Relaxed structures: P42/mbc PdSe(001) on Fd-3m Si(100)

1 cell of PdSe(001) on 9 of Si(100), with [010] along [011]; the film is strained by −1.1% and −1.1% in the plane and +1.6% along its normal. The learned potential PET-MAD placed the film on the substrate, for up to three pairs of terminations. DFT then relaxed up to 6 Å on each side of the interface, with the rest of the substrate held and the rest of the film rigid, and the same atoms of each slab alone.

The interface (18 H, 84 Pd, 84 Se and 153 Si atoms), relaxed in r2SCAN+rVV10:
339
Lattice="11.5209 0 0 0 11.5209 0 0 0 61.44" pbc="T T F"
H 1.923 1.66 6.756
H 5.763 1.66 6.756
H 9.603 1.66 6.756
H 1.923 5.5 6.756
H 5.763 5.5 6.756
H 9.603 5.5 6.756
H 1.923 9.34 6.756
H 5.763 9.34 6.756
H 9.603 9.34 6.756
H 1.915 3.691 7.906
H 5.755 3.691 7.906
H 9.595 3.691 7.906
H 1.915 7.531 7.906
H 5.755 7.531 7.906
H 9.595 7.531 7.906
H 1.915 11.371 7.906
H 5.755 11.371 7.906
H 9.595 11.371 7.906
Si 1.92 2.223 8.13
Si 5.76 2.223 8.13
Si 9.6 2.223 8.13
Si 1.92 6.063 8.13
Si 5.76 6.063 8.13
Si 9.6 6.063 8.13
Si 1.92 9.904 8.13
Si 5.76 9.904 8.13
Si 9.6 9.904 8.13
Si 3.839 1.896 9.421
Si 7.679 1.896 9.421
Si 11.52 1.896 9.421
Si 3.839 5.736 9.421
Si 7.679 5.736 9.421
Si 11.52 5.736 9.421
Si 3.839 9.576 9.421
Si 7.679 9.576 9.421
Si 11.52 9.576 9.421
Si 0 3.818 10.778
Si 3.841 3.818 10.778
Si 7.681 3.818 10.778
Si 0 7.658 10.778
Si 3.841 7.658 10.778
Si 7.681 7.658 10.778
Si 0 11.498 10.778
Si 3.841 11.498 10.778
Si 7.681 11.498 10.778
Si 1.92 0.002 12.134
Si 5.76 0.002 12.134
Si 9.6 0.002 12.134
Si 1.92 3.842 12.134
Si 5.76 3.842 12.134
Si 9.6 3.842 12.134
Si 1.92 7.683 12.134
Si 5.76 7.683 12.134
Si 9.6 7.683 12.134
Si 1.92 1.92 13.488
Si 5.76 1.92 13.488
Si 9.601 1.92 13.488
Si 1.92 5.76 13.488
Si 5.76 5.76 13.488
Si 9.601 5.76 13.488
Si 1.92 9.601 13.488
Si 5.76 9.601 13.488
Si 9.601 9.601 13.488
Si 0 1.92 14.846
Si 3.84 1.92 14.846
Si 7.681 1.92 14.846
Si 0 5.76 14.846
Si 3.84 5.76 14.846
Si 7.681 5.76 14.846
Si 0 9.601 14.846
Si 3.84 9.601 14.846
Si 7.681 9.601 14.846
Si 0 0 16.204
Si 3.84 0 16.204
Si 7.681 0 16.204
Si 0 3.84 16.204
Si 3.84 3.84 16.204
Si 7.681 3.84 16.204
Si 0 7.681 16.204
Si 3.84 7.681 16.204
Si 7.681 7.681 16.204
Si 1.92 0 17.561
Si 5.76 0 17.561
Si 9.601 0 17.561
Si 1.92 3.84 17.561
Si 5.76 3.84 17.561
Si 9.601 3.84 17.561
Si 1.92 7.681 17.561
Si 5.76 7.681 17.561
Si 9.601 7.681 17.561
Si 1.92 1.92 18.919
Si 5.76 1.92 18.919
Si 9.601 1.92 18.919
Si 1.92 5.76 18.919
Si 5.76 5.76 18.919
Si 9.601 5.76 18.919
Si 1.92 9.601 18.919
Si 5.76 9.601 18.919
Si 9.601 9.601 18.919
Si 0 1.92 20.277
Si 3.84 1.92 20.277
Si 7.681 1.92 20.277
Si 0 5.76 20.277
Si 3.84 5.76 20.277
Si 7.681 5.76 20.277
Si 0 9.601 20.277
Si 3.84 9.601 20.277
Si 7.681 9.601 20.277
Si 0 0 21.635
Si 3.84 0 21.635
Si 7.681 0 21.635
Si 0 3.84 21.635
Si 3.84 3.84 21.635
Si 7.681 3.84 21.635
Si 0 7.681 21.635
Si 3.84 7.681 21.635
Si 7.681 7.681 21.635
Si 1.92 0 22.992
Si 5.76 0 22.992
Si 9.601 0 22.992
Si 1.92 3.84 22.992
Si 5.76 3.84 22.992
Si 9.601 3.84 22.992
Si 1.92 7.681 22.992
Si 5.76 7.681 22.992
Si 9.601 7.681 22.992
Si 1.92 1.92 24.35
Si 5.76 1.92 24.35
Si 9.601 1.92 24.35
Si 1.92 5.76 24.35
Si 5.76 5.76 24.35
Si 9.601 5.76 24.35
Si 1.92 9.601 24.35
Si 5.76 9.601 24.35
Si 9.601 9.601 24.35
Si 3.831 1.889 25.723
Si 7.683 1.859 25.731
Si 11.511 2.034 25.682
Si 3.846 5.714 25.701
Si 7.689 5.765 25.746
Si 11.518 5.782 25.711
Si 3.838 9.515 25.681
Si 7.679 9.609 25.744
Si 0.006 9.68 25.675
Si 11.463 0.122 26.98
Si 7.703 3.782 27.044
Si 0.034 7.758 26.984
Si 3.828 11.42 26.999
Si 3.776 3.816 27.097
Si 11.487 3.898 27.145
Si 3.849 7.613 27.075
Si 7.765 7.716 27.134
Si 7.583 11.486 27.194
Si 1.885 0.047 28.266
Si 9.606 0.005 28.428
Si 5.761 3.751 28.369
Si 1.902 7.547 28.407
Si 5.795 7.678 28.432
Si 9.549 3.911 28.547
Si 1.869 3.974 28.528
Si 9.748 7.738 28.46
Si 5.582 11.431 28.577
Si 1.32 9.666 29.504
Si 2.374 1.913 29.605
Si 6.087 5.689 29.603
Si 10.421 9.673 29.607
Si 4.804 1.799 29.797
Si 9.26 1.898 29.754
Si 10.519 5.985 29.801
Si 5.383 9.493 29.922
Pd 1.535 5.816 30.044
Pd 7.022 2.644 30.19
Pd 8.375 4.98 30.384
Pd 3.207 8.313 30.419
Si 3.886 5.633 30.514
Se 1.252 1.015 31.592
Se 7.791 0.785 31.695
Se 6.972 9.177 31.738
Pd 10.234 1.207 31.831
Se 9.48 6.919 31.824
Se 3.924 10.359 31.773
Se 1.854 4.119 31.945
Pd 1.41 9.991 31.9
Se 10.439 10.21 31.944
Pd 6.948 6.723 32.017
Se 10.134 3.611 32.187
Se 4.572 1.895 32.276
Se 6.73 4.306 32.278
Se 4.528 6.97 32.315
Se 1.166 7.463 32.25
Pd 4.255 4.349 32.541
Pd 2.662 1.173 33.617
Pd 8.811 9.431 33.612
Pd 5.352 9.648 33.641
Pd 6.377 1.11 33.753
Pd 10.91 6.728 33.812
Pd 8.364 3.615 33.887
Pd 0.368 3.943 33.857
Pd 2.841 6.952 33.959
Se 4.448 1.429 35.33
Se 7.037 8.976 35.287
Se 1.099 0.606 35.432
Se 10.193 3.158 35.434
Pd 4.37 3.873 35.545
Pd 6.967 6.56 35.532
Se 1.05 7.28 35.522
Pd 1.277 9.702 35.484
Se 10.334 9.835 35.488
Pd 10.184 0.741 35.558
Se 6.793 4.125 35.618
Se 4.524 6.303 35.581
Se 9.386 6.454 35.739
Se 3.756 9.693 35.673
Se 7.757 0.72 35.751
Se 1.948 3.943 35.754
Pd 1.549 2.122 37.331
Pd 7.31 2.549 37.33
Pd 9.972 4.668 37.33
Pd 1.418 5.731 37.33
Pd 4.088 7.851 37.331
Pd 9.833 8.27 37.328
Pd 7.171 10.453 37.331
Pd 4.218 11.46 37.331
Se 7.703 0.727 38.93
Se 1.947 3.946 38.928
Se 9.438 6.45 38.93
Se 3.679 9.672 38.931
Se 1.059 0.553 39.101
Pd 10.147 0.757 39.101
Pd 4.37 3.892 39.121
Se 6.803 4.07 39.127
Se 4.581 6.325 39.126
Pd 7.014 6.499 39.127
Pd 1.238 9.639 39.103
Se 10.328 9.845 39.097
Se 4.406 1.45 39.298
Se 10.198 3.182 39.298
Se 1.188 7.218 39.299
Se 6.985 8.945 39.298
Pd 6.196 0.922 40.897
Pd 2.58 1.054 40.898
Pd 8.377 3.583 40.898
Pd 0.459 3.722 40.898
Pd 10.928 6.676 40.899
Pd 3.013 6.831 40.896
Pd 8.806 9.349 40.896
Pd 5.192 9.485 40.896
Se 4.406 1.452 42.5
Se 10.198 3.183 42.497
Se 1.191 7.218 42.499
Se 6.984 8.946 42.493
Se 1.059 0.553 42.694
Pd 10.149 0.761 42.694
Pd 4.37 3.895 42.677
Se 6.804 4.072 42.672
Se 4.578 6.326 42.67
Pd 7.012 6.505 42.668
Pd 1.239 9.643 42.692
Se 10.329 9.845 42.694
Se 7.704 0.725 42.867
Se 1.946 3.945 42.867
Se 9.435 6.449 42.865
Se 3.682 9.671 42.865
Pd 1.549 2.122 44.468
Pd 7.31 2.549 44.466
Pd 9.972 4.668 44.467
Pd 1.418 5.731 44.467
Pd 4.088 7.851 44.468
Pd 9.833 8.27 44.465
Pd 7.171 10.453 44.467
Pd 4.218 11.46 44.468
Se 7.703 0.727 46.066
Se 1.947 3.946 46.065
Se 9.438 6.45 46.067
Se 3.679 9.672 46.068
Se 1.059 0.553 46.237
Pd 10.147 0.757 46.238
Pd 1.238 9.639 46.24
Se 10.328 9.845 46.234
Pd 4.37 3.892 46.258
Se 6.803 4.07 46.264
Se 4.581 6.325 46.263
Pd 7.014 6.499 46.264
Se 4.406 1.45 46.435
Se 10.198 3.182 46.435
Se 1.188 7.218 46.436
Se 6.985 8.945 46.434
Pd 6.196 0.922 48.034
Pd 2.58 1.054 48.035
Pd 8.377 3.583 48.035
Pd 0.459 3.722 48.034
Pd 10.928 6.676 48.036
Pd 3.013 6.831 48.033
Pd 8.806 9.349 48.033
Pd 5.192 9.485 48.033
Se 4.412 1.496 49.587
Se 10.196 3.187 49.627
Se 1.192 7.213 49.627
Se 6.977 8.906 49.582
Se 1.051 0.549 49.839
Pd 10.148 0.758 49.806
Pd 4.376 3.901 49.825
Se 6.816 4.077 49.804
Se 4.571 6.327 49.8
Pd 7.008 6.502 49.821
Pd 1.234 9.645 49.806
Se 10.332 9.851 49.845
Se 7.71 0.693 49.947
Se 3.674 9.716 49.943
Se 1.941 3.899 50.027
Se 9.444 6.497 50.027
Pd 4.188 0.048 51.51
Pd 7.193 10.354 51.504
Pd 7.325 2.52 51.559
Pd 9.99 4.682 51.589
Pd 1.391 5.713 51.587
Pd 4.054 7.886 51.55
Pd 1.536 2.066 51.66
Pd 9.846 8.326 51.665
Se 7.782 0.609 53.074
Se 3.599 9.786 53.074
Se 1.857 3.947 53.236
Pd 4.285 3.859 53.234
Se 9.527 6.444 53.239
Pd 7.098 6.543 53.238
Pd 10.212 0.791 53.317
Se 4.636 6.281 53.34
Pd 1.165 9.604 53.304
Se 6.741 4.125 53.351
Se 4.177 1.475 53.525
Se 10.442 3.25 53.547
Se 0.929 7.143 53.538
Se 7.222 8.926 53.518
Se 1.095 0.55 53.552
Se 10.285 9.846 53.561
Pd 8.288 2.608 54.336
Pd 3.082 7.782 54.337
Pd 6.096 0.703 54.706
Pd 5.292 9.654 54.703

The strained slab of P42/mbc PdSe(001) alone (84 Pd and 84 Se atoms), relaxed in r2SCAN+rVV10:
168
Lattice="11.5209 0 0 0 11.5209 0 0 0 38.4" pbc="T T F"
Pd 2.991 8.651 7.3
Pd 8.421 4.974 7.746
Se 4.515 6.914 7.906
Pd 11.347 5.479 8.042
Se 9.44 7.165 8.05
Se 1.79 3.998 8.14
Se 0.945 0.846 8.188
Pd 6.541 2.99 8.22
Pd 6.976 7.298 8.153
Se 10.298 10.098 8.203
Se 7.631 0.848 8.283
Se 4.302 2.009 8.446
Pd 10.047 0.949 8.535
Se 1.228 7.443 8.498
Se 6.887 9.71 8.469
Se 10.084 3.375 8.588
Pd 4.131 4.47 8.603
Se 3.591 10.502 8.656
Pd 1.127 10.025 8.83
Se 6.497 5.169 9.214
Pd 3.087 6.917 10.019
Pd 2.481 1.283 10.078
Pd 8.79 9.532 10.063
Pd 6.076 1.076 10.196
Pd 0.467 3.666 10.181
Pd 10.806 7.175 10.175
Pd 8.335 3.662 10.26
Pd 5.196 9.748 10.282
Se 1.252 7.254 11.69
Se 7.022 9.005 11.735
Se 4.303 1.554 11.784
Se 10.18 3.177 11.806
Se 1.006 0.601 11.913
Pd 10.084 0.748 11.889
Se 4.56 6.404 11.892
Pd 1.253 9.691 11.864
Se 10.329 9.841 11.911
Pd 4.356 3.979 11.988
Se 7.633 0.753 12.121
Se 1.939 3.978 12.141
Se 6.788 4.165 12.075
Se 9.421 6.514 12.134
Pd 6.994 6.603 12.056
Se 3.668 9.714 12.172
Pd 1.533 2.154 13.73
Pd 7.294 2.581 13.728
Pd 9.957 4.7 13.729
Pd 1.402 5.763 13.729
Pd 4.072 7.883 13.73
Pd 9.817 8.302 13.727
Pd 7.155 10.485 13.729
Pd 4.203 11.492 13.73
Se 7.688 0.759 15.328
Se 1.931 3.978 15.327
Se 9.422 6.483 15.329
Se 3.663 9.704 15.33
Se 1.043 0.585 15.499
Pd 10.131 0.789 15.5
Pd 4.354 3.924 15.519
Se 6.787 4.102 15.526
Se 4.565 6.357 15.525
Pd 6.999 6.531 15.526
Pd 1.223 9.671 15.501
Se 10.312 9.877 15.495
Se 4.39 1.482 15.697
Se 10.182 3.214 15.697
Se 1.172 7.25 15.697
Se 6.969 8.978 15.696
Pd 6.18 0.954 17.295
Pd 2.565 1.086 17.297
Pd 8.361 3.615 17.297
Pd 0.443 3.754 17.296
Pd 10.912 6.708 17.298
Pd 2.997 6.863 17.295
Pd 8.79 9.381 17.295
Pd 5.176 9.517 17.294
Se 4.39 1.484 18.899
Se 10.182 3.216 18.896
Se 1.175 7.25 18.898
Se 6.969 8.978 18.892
Se 1.043 0.586 19.093
Pd 10.133 0.793 19.093
Pd 4.355 3.927 19.076
Se 6.788 4.104 19.071
Se 4.562 6.358 19.069
Pd 6.996 6.537 19.067
Pd 1.223 9.675 19.09
Se 10.313 9.877 19.093
Se 7.689 0.757 19.265
Se 1.931 3.977 19.266
Se 9.42 6.481 19.264
Se 3.666 9.703 19.264
Pd 1.533 2.154 20.867
Pd 7.294 2.581 20.865
Pd 9.957 4.7 20.865
Pd 1.402 5.763 20.866
Pd 4.072 7.883 20.867
Pd 9.817 8.302 20.864
Pd 7.155 10.485 20.866
Pd 4.203 11.492 20.866
Se 7.688 0.759 22.465
Se 1.931 3.978 22.463
Se 9.422 6.483 22.466
Se 3.663 9.704 22.467
Se 1.043 0.585 22.636
Pd 10.131 0.789 22.637
Pd 1.223 9.671 22.638
Se 10.312 9.877 22.632
Pd 4.354 3.924 22.656
Se 6.787 4.102 22.663
Se 4.565 6.357 22.662
Pd 6.999 6.531 22.663
Se 4.39 1.482 22.833
Se 10.182 3.214 22.834
Se 1.172 7.25 22.834
Se 6.969 8.978 22.833
Pd 6.18 0.954 24.432
Pd 2.565 1.086 24.434
Pd 8.361 3.615 24.434
Pd 0.443 3.754 24.433
Pd 10.912 6.708 24.434
Pd 2.997 6.863 24.431
Pd 8.79 9.381 24.431
Pd 5.176 9.517 24.431
Se 4.396 1.528 25.986
Se 10.181 3.219 26.025
Se 1.176 7.246 26.026
Se 6.961 8.938 25.981
Se 1.036 0.581 26.237
Pd 10.132 0.79 26.205
Pd 4.36 3.933 26.224
Se 6.8 4.109 26.203
Se 4.556 6.359 26.199
Pd 6.992 6.534 26.22
Pd 1.219 9.677 26.204
Se 10.316 9.883 26.244
Se 7.694 0.725 26.345
Se 3.658 9.748 26.341
Se 1.926 3.931 26.425
Se 9.428 6.53 26.426
Pd 4.172 0.08 27.909
Pd 4.038 7.918 27.949
Pd 7.177 10.386 27.902
Pd 7.309 2.552 27.958
Pd 9.974 4.714 27.987
Pd 1.376 5.745 27.985
Pd 1.52 2.099 28.059
Pd 9.83 8.358 28.064
Se 7.767 0.641 29.473
Se 3.583 9.818 29.473
Pd 4.27 3.891 29.632
Se 1.841 3.979 29.635
Se 9.511 6.476 29.638
Pd 7.082 6.575 29.637
Pd 10.196 0.823 29.715
Se 6.725 4.157 29.749
Se 4.621 6.313 29.738
Pd 1.149 9.636 29.703
Se 4.162 1.507 29.923
Se 10.426 3.282 29.946
Se 0.913 7.175 29.936
Se 7.206 8.959 29.917
Se 1.079 0.582 29.95
Se 10.269 9.878 29.959
Pd 8.272 2.64 30.735
Pd 3.066 7.815 30.736
Pd 6.08 0.735 31.105
Pd 5.277 9.686 31.102
